Relaxed crystal structures

NaSn3Se6 (P21/m), relaxed in r2SCAN:
{"group": "P2_1/m", "cell": {"a": 11.456, "b": 3.865, "c": 13.433, "beta": 113.5}, "sites": [["Na", "2e", 0.1291, 0.25, 0.4232], ["Sn", "2e", 0.2399, 0.25, 0.7536], ["Sn", "2e", 0.4749, 0.25, 0.3636], ["Sn", "2e", 0.909, 0.25, 0.0715], ["Se", "2e", 0.009, 0.25, 0.7721], ["Se", "2e", 0.1557, 0.25, 0.0823], ["Se", "2e", 0.4818, 0.25, 0.7636], ["Se", "2e", 0.6594, 0.25, 0.5634], ["Se", "2e", 0.681, 0.25, 0.087], ["Se", "2e", 0.8542, 0.25, 0.3956]]}

NaSn3Se6 (C2/m), relaxed in r2SCAN:
{"group": "C2/m", "cell": {"a": 6.742, "b": 11.679, "c": 7.599, "beta": 107.37}, "sites": [["Na", "2c", 0, 0, 0.5], ["Sn", "2b", 0, 0.5, 0], ["Sn", "4g", 0, 0.1639, 0], ["Se", "4i", 0.2405, 0, 0.2206], ["Se", "8j", 0.24, 0.3341, 0.2172]]}
